Relaxed structures from a DFT study of these cases:
- an As dangling bond (backed by two Ga and one In) with added F near the interface of Al2O3 on In0.5Ga0.5As(110)
- an As dangling bond (backed by two Ga and one In) near the interface of Al2O3 on In0.5Ga0.5As(110)

They can include metastable forms and reference structures, such as a clean host or a free molecule. Learned potentials proposed many of the starting structures, and made any amorphous part.

A periodic cell (Al60As54FGa30H3In24O90, charge -2), relaxed in r2SCAN:
262
Lattice="11.849 0 0 0 12.4576 0 0.4713 -0.3127 30.4117" pbc="T T T"
As 6.891 0.828 0.242
As 1.74 4.106 0.198
As 1.686 8.23 0.205
As 7.408 8.5 0.245
As 1.734 0.016 0.313
As 7.809 4.25 0.401
F 9.584 11.793 0.438
Ga 3.146 6.189 0.531
Ga 8.79 6.518 0.609
Ga 8.964 1.839 0.676
Ga 9.258 9.915 0.834
Ga 2.816 10.301 0.816
Ga 2.874 2.105 1.005
In 0.191 4.105 2.331
In 6.12 4.094 2.422
As 10.413 6.196 2.513
In 0.352 8.127 2.458
In 6.062 8.242 2.487
In 0.208 12.365 2.479
In 6.136 12.366 2.459
As 10.465 1.994 2.611
As 4.493 6.149 2.618
As 4.48 10.333 2.633
As 4.53 2.017 2.783
As 10.605 10.184 2.818
Ga 9.053 1.988 4.644
As 1.675 4.122 4.583
As 7.683 4.06 4.583
Ga 9.06 6.138 4.609
As 1.81 8.204 4.636
As 7.664 8.204 4.603
As 7.698 12.348 4.602
As 1.745 12.406 4.646
Ga 3.062 2.073 4.732
Ga 3.155 6.124 4.666
Ga 3.111 10.329 4.682
Ga 9.045 10.257 4.72
In 6.104 4.047 6.681
In 0.12 4.074 6.675
As 4.488 6.108 6.748
As 10.373 6.144 6.726
In 0.145 8.201 6.652
In 6.069 8.198 6.684
As 4.484 10.293 6.746
In 0.135 12.37 6.695
In 6.074 12.38 6.671
As 4.46 1.999 6.784
As 10.385 1.984 6.75
As 10.401 10.281 6.774
Ga 3.08 1.98 8.831
Ga 9.027 1.969 8.819
As 1.7 4.047 8.789
As 7.664 4.042 8.808
Ga 3.085 6.114 8.774
Ga 9.019 6.13 8.798
As 1.725 8.198 8.756
As 7.654 8.204 8.792
Ga 3.092 10.28 8.79
Ga 9.012 10.288 8.799
As 1.72 12.355 8.8
As 7.641 12.364 8.801
As 4.461 6.098 10.825
In 11.969 8.198 10.825
In 6.032 -0.094 10.877
As 4.423 1.962 10.92
As 10.355 1.953 10.932
In 6.046 4.013 10.871
In 11.968 4.023 10.886
As 10.37 6.108 10.893
In 6.047 8.177 10.856
As 4.467 10.262 10.856
As 10.352 10.274 10.868
In 11.977 12.343 10.882
Ga 3.107 6.097 12.865
Ga 8.946 6.07 12.93
As 1.746 8.181 12.885
Ga 3.152 10.248 12.938
Ga 8.893 10.298 12.86
As 7.535 -0.096 13.026
Ga 3.105 1.944 13.02
Ga 8.968 1.933 13.007
As 1.745 4.026 12.963
As 7.575 4.008 13.011
As 7.602 8.16 12.966
As 1.761 12.302 12.957
In 11.815 8.175 14.801
As 10.252 10.233 14.856
In 11.888 12.257 14.918
As 10.462 1.948 15.017
As 10.334 6.039 14.969
As 4.362 6.098 14.983
As 4.502 10.261 15.038
In 6.002 4.032 15.145
In 12.019 4.025 15.051
In 6.013 8.133 15.067
As 4.452 1.942 15.152
In 6.185 -0.091 15.338
Ga 2.56 6.35 16.662
Ga 2.776 9.951 16.768
Ga 8.922 10.252 16.925
Ga 2.83 1.963 17.017
As 7.915 3.798 17.006
Ga 8.984 6.007 17.039
As 1.69 12.23 16.97
As 1.081 8.215 17.074
As 7.561 8.059 17.212
Ga 9.605 1.726 17.344
As 1.492 4.17 17.322
As 7.793 -0.055 17.438
H 3.516 9.508 18.195
H 7.152 3.894 18.312
O 3.548 6.694 18.261
O 10.338 10.025 18.291
O 10.774 2.863 18.466
O 3.414 1.489 18.896
O 9.964 5.578 18.854
O 10.501 0.525 18.979
O 4.98 4.147 19.116
Al 11.338 4.476 19.096
Al 10.995 11.379 19.207
Al 2.119 0.174 19.316
Al 3.82 5.404 19.404
Al 3.854 8.038 19.39
Al 7.039 8.519 19.669
O 5.237 9.15 19.653
Al 9.741 9.158 19.738
O 8.06 9.939 19.713
O 0.797 11.226 19.764
O 8.762 7.72 19.884
Al 11.173 1.864 19.956
Al 4.013 2.764 19.97
O 6.271 11.641 20.119
O 2.796 4.179 20.215
Al 8.992 6.083 20.25
O 3.224 11.31 20.242
O 1.114 1.415 20.255
O 2.277 8.415 20.303
O 5.925 2.373 20.424
Al 6.234 4.095 20.382
O 0.693 5.747 20.386
O 4.556 6.677 20.42
O 7.343 5.456 20.517
Al 4.883 10.687 20.473
Al 1.897 10.145 20.552
O 10.98 3.645 20.736
O 11.278 8.592 20.657
Al 6.316 0.755 20.805
O 10.079 10.81 20.766
Al 8.089 11.267 20.795
Al 0.788 7.445 20.87
O 8.056 0.606 21.096
O 6.729 8.024 21.444
Al 1.658 4.669 21.478
O 3.545 2.177 21.633
Al 5.894 6.43 21.582
O 10.657 1.223 21.655
Al 1.854 1.822 21.802
O 5.4 4.617 21.869
O 9.838 5.978 21.85
Al 11.174 9.995 21.98
O 5.274 0.459 22.139
Al 9.014 1.472 22.237
Al 10.238 4.255 22.224
O 1.177 9.991 22.154
O 4.974 10.274 22.23
O 7.731 10.576 22.436
O 1.158 3.253 22.513
O 8.761 3.218 22.563
Al 6.458 9.315 22.612
O 2.619 5.517 22.682
O 0.568 7.135 22.686
O 1.369 0.526 22.92
Al 11.434 0.453 23.046
Al 4.788 2.014 22.993
Al 10.629 7.199 22.99
O 5.156 6.686 23.151
O 10.387 8.92 23.159
Al 4.309 5.101 23.329
O 11.019 11.272 23.305
Al 4.748 11.705 23.392
O 8.935 0.496 23.706
O 11.145 4.43 23.704
Al 1.916 9.705 23.737
O 6.489 2.089 23.855
Al 1.962 6.677 23.904
O 2.887 8.248 23.855
O 4.249 3.466 24
Al 7.962 11.447 24.009
O 3.985 0.815 24.115
Al 7.645 3.424 24.066
O 3.064 11.018 24.147
O 6.124 8.797 24.231
O 11.158 1.608 24.333
Al 0.462 3.018 24.3
O 6.282 11.861 24.306
Al 4.522 7.705 24.436
Al 2.274 0.51 24.477
O 6.93 4.856 24.598
O 10.117 6.741 24.598
Al 10.693 10.059 24.61
O 2.017 2.218 24.942
O 3.587 6.057 24.888
O 0.651 9.665 24.922
O 8.838 10.291 24.976
Al 6.294 0.915 25.281
Al 9.506 1.319 25.269
O 8.823 2.985 25.309
Al 11.24 5.375 25.251
O 0.91 6.425 25.363
Al 3.663 2.762 25.509
O 12.093 3.878 25.845
Al 6.542 8.555 25.946
O 1.876 -0.217 26.047
O 7.896 0.519 26.02
Al 3.163 11.022 26.036
O 7.522 7.058 26.058
Al 9.271 7.072 26.137
O 5.051 1.82 26.231
O 4.825 8.129 26.17
O 4.811 11.033 26.207
Al 6.858 5.364 26.259
O 10.752 10.374 26.358
Al 3.78 5.615 26.62
O 2.994 3.983 26.68
O 10.229 5.708 26.745
Al 0.576 9.981 26.849
Al 8.994 10.161 26.84
O 10.163 1.573 26.856
O 2.419 9.689 26.899
O 5.372 5.422 27.037
O 7.148 9.838 26.981
Al 9 3.117 27.132
Al 1.187 6.831 27.12
Al 1.332 3.688 27.235
O 9.445 8.4 27.262
O 7.765 4.402 27.446
O 2.898 6.958 27.425
O 12.117 8.252 27.548
Al 3.717 8.582 27.536
Al 5.684 10.693 27.662
O 0.955 2.029 27.847
Al 1.675 0.329 27.863
O 0.759 5.285 27.941
O 6.15 -0.081 27.997
Al 7.901 0.338 27.958
Al 4.915 1.273 27.99
O 3.371 0.526 28.051
O 9.117 11.482 28.07
O 12.265 11.48 28.099
O 7.982 2.079 28.157
Al 11.088 1.948 28.265
O 10.384 3.582 28.33
Al 10.867 5.244 28.342
Al 10.651 8.208 28.584
O 4.718 9.547 28.562
O 5.351 2.695 28.846
Al 6.922 3.383 28.818
Al 10.662 11.521 29.124
O 10.49 6.605 29.351
O 10.684 0.89 29.542
O 10.677 9.664 29.505
H 4.694 5.882 29.798

A periodic cell (Al60As54FGa30H3In24O90, charge -2), relaxed in r2SCAN:
262
Lattice="11.849 0 0 0 12.4576 0 0.4713 -0.3127 30.4117" pbc="T T T"
As 1.631 4.183 0.159
As 1.631 8.317 0.192
As 7.363 8.428 0.207
As 1.636 0.034 0.287
As 7.63 12.428 0.313
As 7.712 4.314 0.432
Ga 3.066 6.259 0.519
Ga 8.823 6.559 0.662
Ga 8.846 10.318 0.722
Ga 2.719 2.152 0.921
Ga 2.745 10.371 0.87
Ga 8.665 2.03 1.122
In 6.076 0.053 2.435
In 0.188 4.221 2.361
In 0.207 8.325 2.406
In 6.013 8.306 2.449
In 0.131 -0.011 2.453
In 6.065 4.203 2.528
As 4.416 2.119 2.637
F 7.384 2.138 2.554
As 4.407 6.246 2.608
As 10.393 6.287 2.561
As 4.455 10.415 2.617
As 10.402 10.358 2.629
As 10.499 2.125 2.714
As 1.699 0.005 4.61
As 7.633 -0.027 4.62
As 1.687 4.192 4.579
As 1.718 8.318 4.59
As 7.628 8.321 4.574
Ga 3.042 2.103 4.673
Ga 8.981 2.094 4.677
As 7.655 4.223 4.664
Ga 3.089 6.247 4.655
Ga 9.021 6.274 4.658
Ga 3.077 10.399 4.66
Ga 9.004 10.383 4.668
In 0.111 0.01 6.681
In 6.055 0.002 6.694
As 4.45 2.086 6.74
In 0.11 4.149 6.664
In 6.056 4.172 6.721
As 4.442 6.233 6.734
As 10.385 6.24 6.736
In 0.132 8.312 6.665
In 6.057 8.297 6.667
As 4.457 10.378 6.716
As 10.377 10.378 6.727
As 10.36 2.078 6.764
As 1.718 -0.008 8.772
As 7.64 -0.001 8.806
Ga 3.083 2.074 8.802
Ga 9.021 2.066 8.825
As 1.704 4.142 8.774
As 7.651 4.138 8.825
Ga 3.071 6.22 8.772
Ga 9.021 6.216 8.801
As 1.712 8.299 8.768
As 7.657 8.29 8.769
Ga 3.084 10.371 8.754
Ga 9.008 10.38 8.769
As 4.459 6.192 10.822
In 6.059 8.261 10.836
In 11.973 8.291 10.85
As 4.485 10.352 10.788
As 10.36 10.366 10.841
In 6.047 -0.004 10.884
In 11.98 -0.018 10.853
As 4.439 2.054 10.904
As 10.368 2.055 10.917
In 6.058 4.119 10.899
In 11.986 4.115 10.876
As 10.385 6.197 10.895
Ga 3.167 10.335 12.847
Ga 8.922 10.369 12.845
As 1.766 -0.073 12.921
Ga 3.114 6.185 12.867
As 7.623 8.242 12.949
As 1.761 8.273 12.906
As 7.591 0.003 13.007
Ga 3.123 2.018 13.009
Ga 8.99 2.044 12.98
As 1.768 4.103 12.952
As 7.614 4.125 13.027
Ga 9.01 6.185 12.96
In 11.863 -0.115 14.858
In 11.96 8.333 14.947
As 10.268 10.291 14.859
As 4.586 10.395 14.862
As 10.461 2.044 14.991
In 12.052 4.096 15.041
As 4.383 6.165 14.98
As 10.447 6.173 15.006
In 6.01 8.215 15.03
In 6.01 4.09 15.135
As 4.459 2 15.16
In 6.243 -0.003 15.299
Ga 2.622 6.444 16.69
Ga 3.05 10.324 16.734
As 1.613 -0.097 16.922
Ga 8.917 10.254 16.919
Ga 2.808 2.019 17.022
As 7.929 3.822 16.994
Ga 9.032 6.009 17.011
As 7.575 8.044 17.163
As 1.413 8.492 17.151
Ga 9.61 1.752 17.313
As 1.506 4.248 17.326
As 7.814 -0.027 17.439
H 4.028 10.463 17.969
H 7.182 3.979 18.305
O 3.597 6.597 18.327
O 10.33 9.954 18.27
O 10.831 2.785 18.465
O 3.402 1.412 18.9
O 9.985 5.509 18.866
O 10.469 0.448 19.034
O 4.983 4.016 19.136
Al 11.351 4.403 19.113
Al 10.981 11.305 19.197
Al 2.103 0.105 19.289
Al 3.792 5.234 19.4
Al 3.868 7.799 19.582
Al 7.04 8.398 19.611
O 5.159 8.986 19.571
Al 9.744 9.056 19.706
O 8.05 9.827 19.667
O 0.791 11.139 19.716
O 8.764 7.616 19.876
Al 11.162 1.779 19.979
Al 4.026 2.634 20.004
O 6.27 11.519 20.058
O 2.778 4.036 20.236
O 3.195 11.229 20.239
O 1.104 1.32 20.275
Al 9.003 5.982 20.261
O 2.299 8.308 20.343
Al 4.855 10.573 20.332
O 5.94 2.243 20.403
Al 6.249 3.96 20.392
O 0.706 5.641 20.408
O 7.35 5.337 20.534
O 4.524 6.449 20.523
Al 1.88 10.054 20.517
O 11.3 8.494 20.626
O 10.072 10.692 20.746
Al 6.319 0.623 20.766
O 10.928 3.558 20.75
Al 8.099 11.147 20.757
Al 0.786 7.339 20.895
O 8.048 0.47 21.117
O 6.69 7.894 21.379
Al 1.661 4.556 21.504
Al 5.939 6.263 21.606
O 10.656 1.136 21.696
O 3.544 2.087 21.68
Al 1.85 1.73 21.813
O 5.445 4.443 21.909
O 9.82 5.875 21.881
Al 11.181 9.892 21.955
O 5.243 0.352 22.075
O 1.187 9.901 22.131
O 4.98 10.138 22.098
Al 9.001 1.35 22.261
Al 10.197 4.139 22.262
O 7.759 10.419 22.376
O 1.125 3.149 22.526
Al 6.449 9.2 22.541
O 8.728 3.087 22.608
O 2.631 5.383 22.714
O 0.568 7.013 22.702
O 1.39 0.437 22.955
Al 4.817 1.897 23.019
Al 10.63 7.078 23.021
Al 11.442 0.361 23.08
O 10.409 8.806 23.135
O 5.204 6.533 23.173
Al 4.333 4.965 23.35
O 11.025 11.169 23.279
Al 4.754 11.554 23.257
O 8.933 0.368 23.732
O 11.118 4.338 23.738
Al 1.974 9.589 23.693
O 2.902 8.106 23.798
O 6.449 1.895 23.901
Al 1.968 6.553 23.922
Al 7.965 11.308 23.937
O 4.267 3.351 24.046
O 4.049 0.662 24.13
Al 7.58 3.239 24.127
O 3.208 10.811 24.11
O 6.13 8.685 24.171
O 6.278 11.647 24.182
Al 0.442 2.93 24.329
O 11.158 1.498 24.383
Al 4.53 7.587 24.403
Al 2.318 0.513 24.483
O 6.9 4.705 24.629
O 10.131 6.668 24.647
Al 10.714 9.946 24.569
O 2.048 2.187 24.946
O 3.598 5.96 24.908
O 0.691 9.57 24.862
O 8.858 10.174 24.923
Al 6.053 0.58 25.343
Al 9.44 1.197 25.302
Al 11.233 5.281 25.293
O 8.8 2.866 25.353
O 0.911 6.34 25.391
Al 3.676 2.729 25.584
O 12.09 3.792 25.875
Al 6.559 8.457 25.892
O 2.033 -0.268 26.013
O 7.758 0.414 26.038
Al 3.309 10.971 25.953
O 7.531 6.961 26.053
O 4.835 8.086 26.119
Al 9.28 6.981 26.191
O 4.932 11.386 26.237
O 5.008 1.749 26.314
Al 6.857 5.261 26.27
O 10.785 10.218 26.323
Al 3.779 5.544 26.648
O 2.978 3.93 26.741
O 2.533 9.606 26.747
Al 0.666 9.845 26.731
O 10.208 5.599 26.788
Al 8.989 10.044 26.759
O 10.112 1.447 26.897
O 7.133 9.776 26.9
O 5.375 5.362 27.061
Al 9.008 3.007 27.177
Al 1.179 6.758 27.151
Al 1.308 3.612 27.289
O 9.442 8.324 27.303
O 2.901 6.897 27.432
O 7.761 4.296 27.461
Al 3.741 8.501 27.499
O 12.14 8.207 27.577
Al 5.743 10.695 27.655
Al 1.733 0.244 27.841
O 0.953 1.924 27.818
Al 7.932 0.274 27.913
O 0.578 11.288 27.905
O 9.146 11.414 27.88
O 0.734 5.227 27.962
Al 4.94 1.198 28.076
O 6.208 -0.14 28.207
O 3.389 0.491 28.178
Al 11.092 1.792 28.313
O 8.016 1.989 28.271
O 10.416 3.465 28.372
Al 10.849 5.165 28.401
O 4.728 9.541 28.441
Al 10.66 8.227 28.652
Al 10.794 11.391 28.723
Al 6.943 3.325 28.844
O 5.409 2.578 28.988
O 10.894 0.519 29.416
O 10.502 6.582 29.372
O 10.597 9.777 29.495
H 4.608 5.949 29.779

A periodic cell (Al60As54FGa30H3In24O90, charge -1, net moment 1 μB), relaxed in r2SCAN:
262
Lattice="11.849 0 0 0 12.4576 0 0.4713 -0.3127 30.4117" pbc="T T T"
As 1.727 4.149 0.167
As 1.7 8.254 0.193
As 7.428 8.438 0.243
As 1.727 0.027 0.293
As 7.047 0.54 0.343
As 7.783 4.229 0.404
F 9.467 11.729 0.4
Ga 3.158 6.216 0.512
Ga 8.838 6.484 0.631
Ga 8.975 1.92 0.682
Ga 9.296 9.837 0.831
Ga 2.834 10.324 0.788
Ga 2.853 2.139 0.924
In 0.225 4.12 2.332
In 6.134 4.198 2.482
As 10.443 6.205 2.521
In 0.38 8.149 2.455
In 6.092 8.283 2.498
In 0.224 12.384 2.468
In 6.037 0.017 2.637
As 10.484 2.017 2.604
As 4.487 6.217 2.613
As 4.492 10.364 2.609
As 4.503 2.136 2.72
As 10.622 10.203 2.805
As 1.767 -0.019 4.622
Ga 9.077 2.036 4.647
As 7.708 4.109 4.604
As 1.704 4.156 4.575
Ga 9.086 6.184 4.621
As 1.819 8.238 4.641
As 7.684 8.242 4.606
As 7.725 12.395 4.642
Ga 3.08 2.103 4.728
Ga 3.173 6.167 4.678
Ga 9.066 10.29 4.716
Ga 3.126 10.355 4.664
In 0.164 -0.031 6.687
In 6.098 -0.034 6.711
As 10.411 2.038 6.737
In 0.151 4.122 6.678
In 6.121 4.101 6.702
As 4.508 6.161 6.749
As 10.403 6.192 6.724
In 6.092 8.247 6.692
In 0.164 8.257 6.671
As 4.506 10.339 6.713
As 4.488 2.045 6.768
As 10.425 10.34 6.763
As 1.749 -0.039 8.782
As 7.674 -0.032 8.815
Ga 3.109 2.043 8.829
Ga 9.051 2.035 8.811
As 1.732 4.11 8.784
As 7.688 4.105 8.812
Ga 3.107 6.179 8.78
Ga 9.046 6.189 8.803
As 1.747 8.261 8.765
As 7.684 8.263 8.785
Ga 3.116 10.34 8.756
Ga 9.04 10.348 8.799
As 4.48 6.171 10.829
In 11.999 8.267 10.849
As 4.501 10.333 10.794
In 6.061 -0.022 10.889
In 11.999 -0.038 10.861
As 4.457 2.038 10.917
As 10.388 2.034 10.905
In 6.078 4.098 10.888
In 12.002 4.098 10.884
As 10.403 6.18 10.892
In 6.074 8.243 10.851
As 10.384 10.343 10.86
As 1.773 -0.077 12.929
Ga 3.124 6.178 12.876
As 1.771 8.265 12.907
Ga 3.172 10.331 12.855
Ga 8.928 10.364 12.855
As 7.598 -0.004 13.008
Ga 3.126 2.016 13.018
Ga 8.997 2.037 12.975
As 1.771 4.1 12.96
As 7.622 4.117 13.015
Ga 9.012 6.178 12.956
As 7.63 8.238 12.958
In 11.861 -0.108 14.864
In 11.943 8.331 14.93
As 10.265 10.3 14.869
As 4.574 10.397 14.876
As 10.458 2.049 14.989
In 12.042 4.107 15.046
As 4.386 6.174 14.988
As 10.429 6.179 15.004
In 6.008 8.226 15.037
In 6.016 4.099 15.129
As 4.461 2.013 15.156
In 6.232 0.001 15.297
Ga 2.614 6.474 16.689
Ga 3.017 10.318 16.737
As 1.616 -0.078 16.918
Ga 8.901 10.28 16.923
Ga 2.805 2.043 17.012
As 7.921 3.845 16.992
Ga 9.005 6.043 17.012
As 1.369 8.497 17.14
As 7.551 8.081 17.184
Ga 9.596 1.763 17.315
As 1.505 4.276 17.323
As 7.79 -0.01 17.439
H 3.965 10.415 17.994
H 7.155 3.997 18.292
O 3.579 6.664 18.333
O 10.303 9.996 18.289
O 10.805 2.835 18.447
O 3.395 1.457 18.886
O 9.966 5.558 18.858
O 10.465 0.499 19.004
O 4.971 4.079 19.136
Al 11.338 4.452 19.086
Al 10.955 11.351 19.205
Al 2.091 0.15 19.283
Al 3.782 5.3 19.402
Al 3.84 7.867 19.591
Al 7.005 8.46 19.64
O 5.132 9.056 19.63
Al 9.708 9.11 19.724
O 8.018 9.885 19.7
O 0.767 11.189 19.72
O 8.727 7.67 19.882
Al 11.163 1.831 19.951
Al 4.006 2.691 19.982
O 6.233 11.572 20.098
O 2.767 4.094 20.229
Al 8.978 6.036 20.247
O 1.096 1.37 20.26
O 3.17 11.293 20.269
O 5.913 2.306 20.42
Al 6.224 4.024 20.403
O 0.697 5.71 20.403
O 2.27 8.38 20.351
Al 4.822 10.634 20.407
O 7.327 5.398 20.539
O 4.508 6.515 20.528
Al 1.851 10.121 20.545
O 10.961 3.61 20.729
O 11.25 8.543 20.657
Al 6.29 0.684 20.787
O 10.042 10.757 20.764
Al 8.061 11.205 20.786
Al 0.76 7.403 20.892
O 8.027 0.536 21.097
O 6.671 7.965 21.417
Al 1.642 4.612 21.49
Al 5.915 6.333 21.624
O 10.643 1.187 21.664
O 3.53 2.125 21.65
Al 1.839 1.769 21.803
O 5.426 4.514 21.923
O 9.817 5.931 21.854
Al 11.133 9.949 21.98
O 5.252 0.414 22.13
O 1.136 9.958 22.15
Al 8.992 1.414 22.225
Al 10.215 4.204 22.222
O 4.939 10.22 22.182
O 7.706 10.505 22.422
O 1.138 3.196 22.524
O 8.737 3.16 22.564
Al 6.413 9.264 22.584
O 2.603 5.456 22.701
O 0.545 7.093 22.701
O 1.361 0.478 22.936
Al 11.423 0.408 23.047
Al 4.776 1.972 22.995
Al 10.603 7.152 22.994
O 5.164 6.611 23.185
O 10.365 8.874 23.169
Al 4.294 5.037 23.348
O 10.987 11.231 23.304
Al 4.727 11.645 23.348
O 8.905 0.445 23.702
O 11.121 4.378 23.705
Al 1.896 9.657 23.723
O 2.865 8.196 23.845
O 6.459 2.03 23.863
Al 1.941 6.624 23.909
O 4.228 3.411 24.029
Al 7.937 11.386 23.983
O 3.996 0.761 24.137
Al 7.618 3.363 24.065
O 3.069 10.952 24.14
O 6.089 8.758 24.215
O 11.141 1.554 24.344
Al 0.445 2.968 24.301
O 6.253 11.78 24.278
Al 4.497 7.653 24.436
Al 2.273 0.472 24.488
O 6.92 4.799 24.608
O 10.092 6.692 24.601
Al 10.676 10.02 24.612
O 3.565 6.014 24.904
O 0.641 9.64 24.923
O 2.003 2.171 24.961
O 8.819 10.256 24.979
Al 9.485 1.274 25.247
Al 11.213 5.324 25.249
Al 6.207 0.834 25.256
O 8.805 2.935 25.312
O 0.886 6.374 25.366
Al 3.646 2.715 25.537
O 12.066 3.827 25.847
Al 6.519 8.52 25.931
O 7.828 0.485 25.998
Al 3.165 10.962 26.016
O 1.89 -0.266 26.057
O 7.492 7.017 26.057
Al 9.243 7.025 26.134
O 4.799 8.111 26.169
O 5.042 1.785 26.272
Al 6.832 5.32 26.258
O 4.802 11.102 26.252
O 10.733 10.322 26.367
Al 3.759 5.567 26.631
O 2.974 3.938 26.702
O 10.194 5.657 26.745
Al 0.565 9.941 26.844
Al 8.972 10.109 26.837
O 10.106 1.484 26.863
O 2.414 9.646 26.898
O 7.123 9.8 26.973
Al 8.971 3.061 27.129
O 5.351 5.366 27.052
Al 1.17 6.784 27.115
Al 1.306 3.641 27.237
O 9.421 8.351 27.265
O 7.733 4.343 27.447
O 2.88 6.912 27.436
O 12.104 8.207 27.543
Al 3.698 8.536 27.553
Al 5.676 10.663 27.68
Al 7.894 0.312 27.846
O 0.921 1.981 27.844
Al 1.667 0.291 27.862
O 0.732 5.241 27.936
Al 4.915 1.219 28.02
O 6.166 -0.126 28.079
O 3.349 0.539 28.095
O 9.079 11.444 28.067
O 12.241 11.453 28.094
O 7.973 2.025 28.197
Al 11.057 1.885 28.253
O 10.36 3.524 28.314
Al 10.843 5.191 28.332
Al 10.639 8.162 28.574
O 4.704 9.514 28.565
Al 6.91 3.351 28.814
O 5.382 2.585 28.962
Al 10.637 11.48 29.112
O 10.476 6.553 29.35
O 10.685 9.623 29.496
O 10.642 0.853 29.553
H 4.719 5.895 29.791
